Relaxed structures from a DFT study of interstitial C near the interface of SiO2 on 4H-SiC(1-100)

They can include metastable forms and reference structures, such as a clean host or a free molecule. Learned potentials proposed many of the starting structures, and made any amorphous part.

A periodic cell (C81H4O69Si112, charge -2), relaxed in r2SCAN:
266
Lattice="12.3112 0 0 0 10.0772 0 -0.1149 0.7693 25.09" pbc="T T T"
C 4.595 7.192 0.145
Si 7.614 5.16 0.181
Si 4.519 5.278 0.168
C 7.75 7.066 0.201
C 1.481 7.179 0.228
H 3.024 10.034 0.165
Si 1.471 5.289 0.307
Si 10.742 5.143 0.352
C 10.734 7.034 0.371
C 6.064 4.578 1.046
Si 6.151 7.774 1.049
Si 6.085 2.695 1.133
Si 3.018 2.785 1.124
C 9.143 4.542 1.125
Si 3.045 7.766 1.123
Si 9.175 2.699 1.221
Si 12.287 2.65 1.153
C 12.293 4.537 1.171
C 3.025 4.679 1.179
Si 9.202 7.76 1.195
Si 12.273 7.762 1.18
C 3.032 9.635 1.188
C 12.225 9.64 1.186
C 6.155 9.658 1.152
C 9.181 9.656 1.173
Si 1.489 0.199 2.039
Si 4.581 0.208 2.019
C 1.518 2.092 2.026
C 4.542 2.107 2.001
Si 7.652 0.195 2.086
Si 10.713 0.19 2.092
C 7.622 2.092 2.06
C 10.733 2.085 2.064
C 6.133 7.126 2.844
Si 6.097 5.226 2.872
Si 9.168 5.221 2.915
Si 12.272 5.209 2.948
Si 3.033 5.26 2.945
C 3.041 7.148 2.909
C 9.195 7.117 2.942
C 12.275 7.11 2.937
Si 1.5 2.718 3.816
Si 4.558 2.721 3.798
Si 7.638 2.717 3.825
Si 10.73 2.714 3.832
C 1.5 4.608 3.837
C 4.572 4.612 3.799
C 7.631 4.605 3.794
C 10.716 4.602 3.81
Si 7.648 7.747 3.807
Si 10.735 7.743 3.837
Si 1.501 7.758 3.825
Si 4.588 7.763 3.782
C 1.487 9.646 3.815
C 7.654 9.636 3.837
C 10.724 9.633 3.846
C 4.581 9.652 3.797
Si 3.033 0.197 4.701
Si 6.11 0.2 4.707
Si 9.189 0.196 4.732
Si 12.267 0.198 4.725
C 3.031 2.095 4.695
C 6.098 2.095 4.685
C 9.186 2.094 4.707
C 12.268 2.096 4.704
Si 1.49 5.244 5.619
Si 4.571 5.245 5.584
Si 7.643 5.244 5.585
Si 10.722 5.242 5.598
C 1.496 7.138 5.601
C 4.577 7.141 5.566
C 7.646 7.136 5.576
C 10.731 7.133 5.603
Si 3.024 2.725 6.474
Si 6.107 2.723 6.46
Si 9.194 2.727 6.49
Si 12.259 2.728 6.487
C 3.036 4.616 6.49
C 6.103 4.611 6.458
C 9.187 4.616 6.473
C 12.253 4.617 6.493
Si 3.036 7.761 6.494
Si 6.113 7.764 6.473
Si 9.187 7.764 6.488
Si 12.264 7.763 6.511
C 3.029 9.65 6.474
C 6.114 9.652 6.473
C 9.196 9.653 6.493
C 12.265 9.651 6.492
C 4.57 2.098 7.323
C 7.647 2.102 7.344
C 1.481 2.101 7.355
C 10.732 2.113 7.388
Si 1.488 10.28 7.384
Si 4.571 10.278 7.357
Si 7.656 10.284 7.37
Si 10.734 10.288 7.4
Si 6.102 5.249 8.236
C 6.117 7.141 8.237
C 9.182 7.149 8.248
Si 3.029 5.251 8.289
Si 9.195 5.259 8.264
Si 12.243 5.255 8.291
C 3.031 7.144 8.278
C 12.255 7.145 8.282
Si 1.467 2.732 9.134
Si 4.571 2.73 9.084
Si 7.649 2.735 9.12
C 1.474 4.622 9.15
C 7.638 4.623 9.087
Si 7.654 7.775 9.148
C 4.576 9.641 9.118
C 7.665 9.661 9.136
Si 10.737 2.752 9.191
C 4.587 4.619 9.161
C 10.707 4.641 9.211
Si 1.473 7.765 9.197
Si 4.594 7.755 9.15
Si 10.71 7.779 9.177
C 1.481 9.655 9.156
C 10.74 9.671 9.166
C 3.033 2.073 9.916
C 6.093 2.096 9.947
C 9.178 2.112 10.012
Si 3.037 10.249 10.019
Si 6.113 10.289 9.992
C -0.031 2.134 10.096
Si -0.042 10.308 10.096
Si 9.206 10.303 10.055
Si 7.634 5.273 10.838
Si 1.455 5.273 10.941
C 4.63 7.142 10.932
C 7.651 7.168 10.924
Si 4.621 5.249 10.987
C 1.459 7.158 10.983
C 10.688 7.199 10.958
Si 10.719 5.319 11.052
Si 3.018 2.729 11.621
Si 6.053 2.701 11.705
C 3.019 4.611 11.744
Si 9.2 2.729 11.787
C 6.19 4.575 11.836
C 9.107 4.605 11.766
Si 3.061 7.713 11.799
Si 6.144 7.831 11.829
C 3.058 9.591 11.795
C 6.124 9.705 11.753
C 9.213 9.731 11.838
Si -0.025 2.796 11.928
C -0.046 4.675 11.916
Si 9.17 7.849 11.864
C -0.035 9.712 11.868
Si 12.187 7.841 11.976
C 4.507 2.115 12.582
C 7.591 2.145 12.618
Si 4.576 10.302 12.645
C 1.606 2.075 12.664
C 10.714 2.147 12.692
Si 1.55 10.25 12.702
Si 7.642 10.355 12.668
Si 10.769 10.356 12.81
O 8.67 4.969 13.14
O 3.267 6.925 13.237
Si 7.131 4.473 13.496
Si 2.947 5.34 13.467
O 6.318 7.539 13.463
O 8.882 7.583 13.465
C 11.863 7.182 13.62
H 10.65 2.54 13.716
Si 0 5.458 13.68
O 7.278 2.863 13.872
O 2.141 2.52 13.972
H 4.626 9.85 14.049
Si 3.778 2.792 14.135
O 1.538 5.189 14.204
O 1.785 9.775 14.234
O 7.571 9.752 14.186
O 3.995 4.42 14.329
Si 7.614 8.12 14.328
O 10.908 10.01 14.378
O 11.411 4.682 14.799
O 6.582 5.161 14.811
O 11.226 7.598 14.774
O 4.298 2.099 15.479
O 3.074 7.869 15.689
Si 1.964 9.083 15.686
Si 11.31 9.051 15.719
O 7.647 7.818 15.915
O 0.553 8.584 16.195
Si 11.358 4.478 16.388
Si 6.193 5.156 16.37
O 10.96 2.928 16.586
O 5.216 6.423 16.581
O 10.009 8.599 16.646
O 2.59 10.209 16.695
O 11.519 10.472 16.747
Si 4.297 2.819 16.927
Si 4.141 7.571 16.863
O 5.543 3.813 16.982
O 2.995 3.743 17.135
O 0.488 4.756 17.122
O 7.591 5.147 17.118
O 10.245 5.378 17.137
Si 8.563 8.303 17.212
O 4.841 9.017 17.239
Si 11.714 1.772 17.437
O 0.96 2.243 17.675
Si 1.54 3.741 17.819
Si 3.793 10.174 17.763
O 4.413 1.58 17.974
Si 8.882 5.475 17.98
O 7.801 9.578 17.959
O 3.276 7.155 18.185
O 8.665 7.068 18.322
O 11.127 1.949 18.955
O 8.899 4.327 19.158
O 3.272 9.632 19.213
O 1.803 4.173 19.368
Si 3.346 8.037 19.538
Si 8.028 10.159 19.475
O 9.598 9.763 19.637
O 7.889 1.745 19.773
O 4.801 7.728 20.175
Si 8.579 3.2 20.301
O 2.076 7.638 20.433
O 11.673 8.098 20.358
Si 11.308 2.072 20.538
O 7.012 9.28 20.464
Si 10.671 9.33 20.751
Si 1.209 4.266 20.857
O 0.44 5.697 21.026
Si 0.622 7.31 21.045
O 9.922 2.725 21.076
O 0.191 3.027 21.072
Si 6.111 8.037 21.063
O 11.546 10.647 21.125
O 6.931 6.641 21.248
O 7.808 4.134 21.443
O 2.441 4.109 21.944
O 9.652 8.939 21.94
Si 7.805 5.605 22.156
O 9.241 6.39 22.362
O 5.499 8.33 22.533
O 0.633 7.858 22.561
Si 9.366 7.863 23.067
O 2.929 8.96 23.104
Si 2.733 4.495 23.484
Si 1.396 8.774 23.629
Si 4.469 8.921 23.602
O 4.081 5.414 23.748
O 7.304 5.446 23.71
O 0.755 10.288 23.678
O 4.954 10.491 23.727
O 7.633 0.898 23.854
O 10.481 0.865 23.887
O 1.447 5.408 23.9
O 7.992 8.229 23.898
H 10.688 5.49 24.035
O 10.646 8.112 24.04
Si 6.157 1.116 24.55
Si 11.973 1.031 24.557
Si 9.057 1.204 24.596
O 2.853 3.255 24.567
O 5.944 2.727 24.74
O -0.101 2.651 24.76
O 9.068 2.828 24.807

A periodic cell (C81H4O69Si112, charge -2), relaxed in r2SCAN:
266
Lattice="12.3112 0 0 0 10.0772 0 -0.1149 0.7693 25.09" pbc="T T T"
Si 7.632 5.18 0.189
Si 4.541 5.281 0.162
C 7.77 7.083 0.21
C 1.502 7.188 0.241
C 4.615 7.196 0.155
H 3.052 10.03 0.163
Si 10.762 5.15 0.344
Si 1.492 5.298 0.309
C 10.753 7.041 0.375
C 6.086 4.58 1.044
Si 6.11 2.696 1.13
Si 3.042 2.786 1.106
C 9.165 4.546 1.117
Si 3.07 7.766 1.132
Si 6.174 7.777 1.057
Si -0.002 2.655 1.151
Si 9.197 2.702 1.219
C 0.002 4.54 1.163
C 3.05 4.679 1.169
Si 9.226 7.764 1.202
Si 12.293 7.765 1.184
C 3.059 9.634 1.187
C 12.248 9.644 1.183
C 6.18 9.66 1.151
C 9.206 9.659 1.171
Si 1.516 0.198 2.034
Si 4.607 0.207 2.018
C 1.546 2.09 2.014
C 4.564 2.105 1.99
Si 7.678 0.193 2.086
Si 10.738 0.191 2.091
C 7.646 2.089 2.057
C 10.757 2.085 2.058
C 6.164 7.118 2.845
Si -0.011 5.202 2.943
Si 6.125 5.218 2.872
Si 9.196 5.214 2.912
Si 3.066 5.25 2.937
C -0.007 7.104 2.934
C 3.073 7.138 2.907
C 9.223 7.11 2.943
Si 1.534 2.707 3.806
Si 4.588 2.711 3.793
Si 7.667 2.706 3.825
Si 10.758 2.704 3.827
C 1.535 4.596 3.819
C 4.603 4.601 3.794
C 7.659 4.594 3.789
C 10.744 4.591 3.801
Si 1.535 7.747 3.817
Si 7.679 7.736 3.811
Si 10.765 7.732 3.833
Si 4.621 7.752 3.781
C 1.521 9.636 3.805
C 4.612 9.641 3.792
C 7.683 9.624 3.834
C 10.753 9.622 3.839
Si -0.01 0.184 4.712
Si 3.067 0.183 4.696
Si 6.14 0.186 4.707
Si 9.219 0.181 4.729
C -0.008 2.08 4.688
C 3.063 2.079 4.689
C 6.127 2.08 4.681
C 9.216 2.078 4.701
Si 1.533 5.222 5.6
Si 4.611 5.224 5.583
Si 7.676 5.221 5.585
Si 10.756 5.221 5.591
C 1.539 7.118 5.585
C 4.618 7.121 5.557
C 7.683 7.115 5.575
C 10.767 7.113 5.592
Si -0.012 2.704 6.472
Si 3.066 2.701 6.473
Si 6.144 2.702 6.464
Si 9.225 2.703 6.488
C -0.01 4.591 6.457
C 3.076 4.592 6.481
C 6.139 4.589 6.458
C 9.22 4.59 6.464
Si -0.004 7.739 6.485
Si 3.081 7.737 6.478
Si 6.151 7.739 6.473
Si 9.224 7.738 6.482
C -0.006 9.627 6.473
C 3.069 9.626 6.467
C 6.147 9.628 6.468
C 9.229 9.628 6.485
C 1.519 2.074 7.346
C 4.608 2.072 7.329
C 7.68 2.077 7.345
C 10.774 2.081 7.365
Si 1.528 10.256 7.37
Si 4.61 10.253 7.361
Si 7.688 10.261 7.371
Si 10.772 10.264 7.378
Si -0.018 5.217 8.248
C -0.001 7.112 8.246
C 6.159 7.108 8.228
C 9.23 7.112 8.237
Si 3.084 5.214 8.283
Si 6.154 5.214 8.252
Si 9.228 5.214 8.266
C 3.087 7.11 8.254
Si 1.51 2.69 9.129
Si 4.624 2.696 9.1
Si 7.693 2.713 9.134
C 1.516 4.579 9.125
C 7.673 4.595 9.113
C 10.784 4.599 9.135
Si 1.536 7.732 9.14
Si 4.646 7.718 9.149
Si 7.695 7.732 9.143
Si 10.761 7.736 9.143
C 1.526 9.621 9.141
C 4.619 9.606 9.121
C 7.697 9.622 9.125
C 10.782 9.629 9.136
Si 10.771 2.717 9.167
C 4.633 4.583 9.168
C 3.075 2.037 9.921
C 6.136 2.062 9.976
C 9.229 2.072 9.989
Si 3.082 10.215 10.014
Si 6.159 10.251 10.01
Si 9.241 10.284 10.017
C 0.008 2.087 10.09
Si -0.009 10.261 10.067
Si 1.49 5.219 10.902
Si 7.745 5.205 10.94
C 1.538 7.112 10.91
C 4.684 7.093 10.927
C 7.707 7.12 10.9
C 10.748 7.124 10.903
Si 4.683 5.2 11.006
Si 10.701 5.213 10.976
Si 3.058 2.682 11.632
C 3.038 4.573 11.733
C 9.216 4.551 11.711
Si 6.112 2.668 11.753
Si 9.239 2.752 11.782
Si -0.035 7.741 11.764
Si 3.128 7.676 11.769
Si 6.218 7.766 11.838
Si 9.227 7.809 11.784
C 3.094 9.55 11.796
C 6.163 9.649 11.767
C 9.253 9.689 11.768
Si -0.003 2.741 11.923
C 6.242 4.539 11.903
C -0.039 4.632 11.889
C -0.011 9.604 11.852
C 4.535 2.078 12.625
C 7.662 2.08 12.623
C 1.626 2.007 12.654
C 10.755 2.07 12.688
Si 1.567 10.182 12.675
Si 4.623 10.255 12.662
Si 7.704 10.261 12.69
Si 10.757 10.28 12.753
O 3.245 6.908 13.232
O 12.207 7.098 13.27
Si 2.917 5.318 13.434
O 6.416 7.367 13.424
O 9.133 7.597 13.377
Si 0.005 5.499 13.578
H 10.675 2.459 13.713
Si 7.105 4.457 13.676
O 7.49 2.852 13.855
O 2.122 2.405 13.992
O 7.699 9.542 14.132
H 4.639 9.786 14.066
Si 3.752 2.746 14.162
O 1.484 5.236 14.159
O 1.675 9.635 14.203
O 8.496 5.163 14.339
O 10.808 9.85 14.341
O 3.829 4.367 14.357
Si 7.714 7.85 14.438
O 11.343 5.116 14.81
O 6.128 4.752 14.918
C 8.628 6.295 14.951
O 4.283 2.126 15.542
Si 1.652 8.959 15.664
O 2.681 7.695 15.799
Si 11.074 9.431 15.881
O 0.118 8.514 15.977
O 7.282 8.166 16.067
O 10.986 3.135 16.44
Si 11.301 4.73 16.374
Si 5.979 5.088 16.463
O 4.986 6.373 16.558
O 9.789 8.796 16.599
O 2.172 10.085 16.735
O 11.464 0.637 16.787
Si 3.897 7.5 16.87
Si 4.166 2.833 16.994
O 2.902 3.838 17.065
O 0.451 4.954 17.097
O 7.435 5.281 17.083
O 4.505 9.01 17.132
Si 8.322 8.468 17.24
O 5.417 3.795 17.287
O 10.216 5.454 17.31
Si 11.64 2.059 17.447
O 0.876 2.442 17.742
Si 3.462 10.135 17.724
Si 1.493 3.942 17.813
Si 8.741 5.61 17.949
O 4.047 1.547 17.976
O 7.69 9.759 18.067
O 3.179 7.087 18.279
O 8.547 7.204 18.307
O 10.965 2.17 18.913
O 8.705 4.451 19.141
O 3.05 9.593 19.204
O 1.79 4.375 19.35
Si 3.292 8.032 19.585
Si 7.985 10.277 19.572
O 9.561 9.854 19.665
O 7.845 1.85 19.862
O 4.799 7.862 20.146
Si 8.507 3.332 20.312
O 11.701 8.226 20.37
Si 11.24 2.226 20.504
O 2.093 7.604 20.56
O 7.004 9.38 20.573
Si 1.187 4.376 20.843
Si 10.662 9.436 20.758
O 0.184 3.119 20.985
O 11.502 0.718 21.061
O 9.889 2.912 21.067
O 0.355 5.764 21.056
Si 0.591 7.37 21.093
Si 6.094 8.109 21.078
O 6.916 6.711 21.227
O 7.744 4.214 21.479
O 2.421 4.176 21.92
O 9.683 9.016 21.967
Si 7.778 5.691 22.16
O 9.226 6.46 22.345
O 0.59 7.901 22.608
O 5.473 8.316 22.552
Si 9.371 7.919 23.072
O 2.932 8.973 23.12
Si 2.742 4.524 23.469
Si 4.468 8.931 23.625
O 4.097 5.431 23.735
O 7.293 5.515 23.712
Si 1.404 8.797 23.655
O 0.776 10.315 23.679
O 4.971 10.497 23.731
O 7.654 0.907 23.851
O 10.502 0.882 23.885
O 1.461 5.438 23.894
O 7.995 8.263 23.908
H 10.704 5.512 24.02
O 10.647 8.142 24.051
Si 6.178 1.12 24.549
O 2.864 3.273 24.542
Si 11.99 1.046 24.56
Si 9.077 1.211 24.597
O 5.967 2.73 24.736
O -0.082 2.665 24.755
O 9.086 2.834 24.804

A periodic cell (C81H4O69Si112, charge -1, net moment 1 μB), relaxed in r2SCAN:
266
Lattice="12.3112 0 0 0 10.0772 0 -0.1149 0.7693 25.09" pbc="T T T"
C 4.6 7.193 0.148
Si 7.616 5.161 0.18
Si 4.522 5.279 0.168
C 7.753 7.066 0.205
C 1.485 7.18 0.231
H 3.028 10.034 0.169
Si 1.475 5.289 0.306
Si 10.745 5.144 0.351
C 10.737 7.035 0.371
C 6.067 4.579 1.049
Si 6.089 2.695 1.135
Si 3.022 2.786 1.122
C 9.146 4.543 1.126
Si 3.049 7.766 1.123
Si 6.155 7.774 1.051
Si 9.179 2.699 1.222
Si 12.29 2.651 1.153
C 12.296 4.538 1.173
C 3.029 4.679 1.181
Si 9.206 7.76 1.196
Si 12.277 7.762 1.179
C 3.036 9.635 1.192
C 12.229 9.641 1.188
C 6.159 9.659 1.156
C 9.184 9.656 1.176
Si 1.492 0.2 2.039
Si 4.585 0.209 2.019
C 1.522 2.093 2.028
C 4.545 2.107 2.003
Si 7.657 0.195 2.086
Si 10.717 0.19 2.092
C 7.626 2.092 2.063
C 10.737 2.086 2.067
Si 6.101 5.226 2.873
Si 9.172 5.22 2.914
Si 12.276 5.209 2.946
Si 3.036 5.26 2.945
C 3.044 7.148 2.913
C 6.138 7.126 2.851
C 9.199 7.117 2.947
C 12.278 7.11 2.94
Si 1.504 2.718 3.814
Si 4.562 2.721 3.797
Si 7.642 2.717 3.825
Si 10.733 2.714 3.831
C 1.503 4.608 3.839
C 4.575 4.612 3.802
C 7.634 4.605 3.797
C 10.719 4.602 3.812
Si 7.653 7.747 3.81
Si 10.739 7.743 3.836
Si 1.504 7.758 3.824
Si 4.591 7.763 3.783
C 1.491 9.646 3.818
C 7.658 9.635 3.842
C 10.727 9.632 3.849
C 4.585 9.652 3.801
Si 3.037 0.197 4.699
Si 6.113 0.2 4.706
Si 9.193 0.195 4.731
Si 12.27 0.198 4.722
C 3.035 2.094 4.697
C 6.102 2.094 4.687
C 9.19 2.093 4.711
C 12.272 2.096 4.707
Si 1.493 5.243 5.617
Si 4.574 5.243 5.583
Si 7.646 5.242 5.584
Si 10.725 5.241 5.596
C 1.498 7.137 5.606
C 4.58 7.14 5.572
C 7.652 7.134 5.585
C 10.734 7.132 5.608
Si 3.029 2.724 6.472
Si 6.11 2.722 6.458
Si 9.196 2.725 6.488
Si 12.264 2.726 6.484
C 3.039 4.616 6.493
C 6.106 4.61 6.46
C 9.19 4.614 6.477
C 12.256 4.616 6.496
Si 3.039 7.76 6.492
Si 6.116 7.763 6.473
Si 9.192 7.762 6.49
Si 12.267 7.761 6.509
C 3.033 9.649 6.477
C 12.267 9.65 6.495
C 6.117 9.651 6.476
C 9.199 9.651 6.498
C 4.574 2.098 7.325
C 7.65 2.101 7.346
C 1.485 2.101 7.356
C 10.736 2.111 7.39
Si 1.493 10.281 7.38
Si 4.574 10.279 7.356
Si 7.657 10.284 7.37
Si 10.736 10.288 7.398
Si 6.104 5.247 8.233
C 6.121 7.14 8.24
Si 3.035 5.248 8.288
Si 9.194 5.255 8.263
Si 12.246 5.252 8.288
C 3.034 7.142 8.283
C 9.191 7.147 8.262
C 12.256 7.144 8.291
Si 1.473 2.729 9.129
Si 4.576 2.728 9.082
Si 7.649 2.733 9.118
C 7.64 4.62 9.089
Si 4.598 7.755 9.149
Si 7.654 7.774 9.148
C 4.58 9.64 9.12
C 7.665 9.659 9.139
Si 10.738 2.745 9.184
C 1.476 4.62 9.153
C 4.591 4.618 9.164
C 10.711 4.636 9.209
Si 1.48 7.767 9.191
Si 10.714 7.776 9.192
C 1.486 9.653 9.155
C 10.741 9.666 9.171
C 3.036 2.072 9.916
C 6.096 2.095 9.952
C 9.18 2.109 10.01
Si 3.043 10.25 10.014
Si 6.114 10.288 9.993
C -0.027 2.129 10.091
Si -0.036 10.308 10.082
Si 9.204 10.302 10.05
Si 7.631 5.268 10.838
Si 1.46 5.266 10.938
C 4.634 7.139 10.932
C 7.65 7.164 10.926
Si 4.628 5.246 10.985
Si 10.712 5.298 11.032
C 1.467 7.157 10.986
C 10.688 7.188 10.99
Si 3.024 2.727 11.619
Si 6.055 2.701 11.708
C 3.02 4.612 11.745
Si 9.196 2.723 11.783
C 6.193 4.575 11.844
C 9.106 4.598 11.763
Si 3.076 7.719 11.795
Si 6.145 7.83 11.832
C 3.06 9.594 11.795
C 6.124 9.704 11.757
C 9.21 9.729 11.837
Si -0.026 2.778 11.916
C -0.052 4.658 11.909
Si 9.149 7.85 11.865
Si 12.214 7.85 11.921
C -0.03 9.712 11.863
C 4.508 2.117 12.586
C 7.592 2.143 12.622
Si 4.579 10.303 12.649
C 1.607 2.077 12.661
C 10.714 2.14 12.687
Si 1.557 10.257 12.698
Si 7.639 10.355 12.674
Si 10.761 10.355 12.799
O 8.682 4.97 13.137
O 3.258 6.935 13.239
Si 7.141 4.474 13.506
Si 2.962 5.344 13.461
O 6.327 7.53 13.462
O 8.898 7.586 13.476
C 11.914 7.156 13.616
H 10.652 2.53 13.712
Si 0.009 5.384 13.67
O 7.29 2.863 13.874
O 2.134 2.531 13.966
Si 3.777 2.794 14.137
H 4.62 9.849 14.053
O 1.543 5.212 14.194
O 1.749 9.742 14.222
O 7.574 9.747 14.188
O 3.997 4.424 14.328
Si 7.613 8.115 14.335
O 10.892 9.986 14.364
O 11.324 7.573 14.727
O 11.396 4.663 14.787
O 6.612 5.158 14.83
O 4.283 2.097 15.479
O 3.028 7.861 15.7
Si 1.944 9.091 15.694
Si 11.297 9.11 15.739
O 7.635 7.811 15.92
O 0.518 8.613 16.2
Si 11.327 4.477 16.388
Si 6.175 5.162 16.38
O 5.185 6.426 16.545
O 10.92 2.933 16.591
O 10.001 8.557 16.582
O 2.568 10.22 16.688
O 11.457 10.493 16.756
Si 4.274 2.821 16.928
Si 4.117 7.569 16.863
O 5.518 3.817 16.973
O 2.966 3.741 17.119
O 0.458 4.757 17.112
O 10.202 5.391 17.09
O 7.541 5.173 17.18
Si 8.562 8.303 17.21
O 4.815 9.02 17.219
Si 11.68 1.792 17.456
O 0.93 2.246 17.657
Si 1.516 3.744 17.816
Si 3.775 10.176 17.761
O 7.823 9.591 17.945
O 4.389 1.583 17.973
Si 8.869 5.484 17.991
O 3.271 7.149 18.191
O 8.686 7.083 18.326
O 11.113 1.963 18.972
O 8.927 4.331 19.159
O 3.252 9.627 19.204
O 1.779 4.17 19.361
Si 3.342 8.036 19.544
Si 8.038 10.167 19.471
O 9.606 9.761 19.632
O 7.902 1.752 19.765
O 4.804 7.742 20.17
Si 8.584 3.207 20.304
O 2.075 7.634 20.44
O 11.674 8.1 20.362
O 7.016 9.286 20.448
Si 11.303 2.076 20.559
Si 10.671 9.33 20.757
Si 1.205 4.268 20.861
O 0.435 5.697 21.028
O 9.918 2.73 21.094
O 0.191 3.027 21.083
Si 0.62 7.31 21.052
Si 6.114 8.047 21.059
O 11.544 10.649 21.131
O 6.934 6.651 21.244
O 7.804 4.145 21.433
O 2.444 4.114 21.939
O 9.645 8.943 21.941
Si 7.803 5.613 22.155
O 9.24 6.394 22.365
O 5.504 8.342 22.529
O 0.632 7.859 22.567
Si 9.364 7.867 23.07
O 2.933 8.958 23.105
Si 2.737 4.496 23.481
Si 1.4 8.776 23.631
Si 4.473 8.924 23.602
O 4.085 5.415 23.749
O 7.302 5.45 23.709
O 0.76 10.289 23.681
O 4.954 10.494 23.734
O 7.636 0.898 23.857
O 10.485 0.865 23.89
O 1.451 5.408 23.9
O 7.992 8.233 23.905
H 10.691 5.49 24.034
O 10.646 8.116 24.041
Si 11.977 1.032 24.557
Si 6.16 1.118 24.551
Si 9.061 1.205 24.596
O 2.856 3.256 24.567
O 5.948 2.728 24.744
O -0.097 2.652 24.762
O 9.071 2.828 24.81
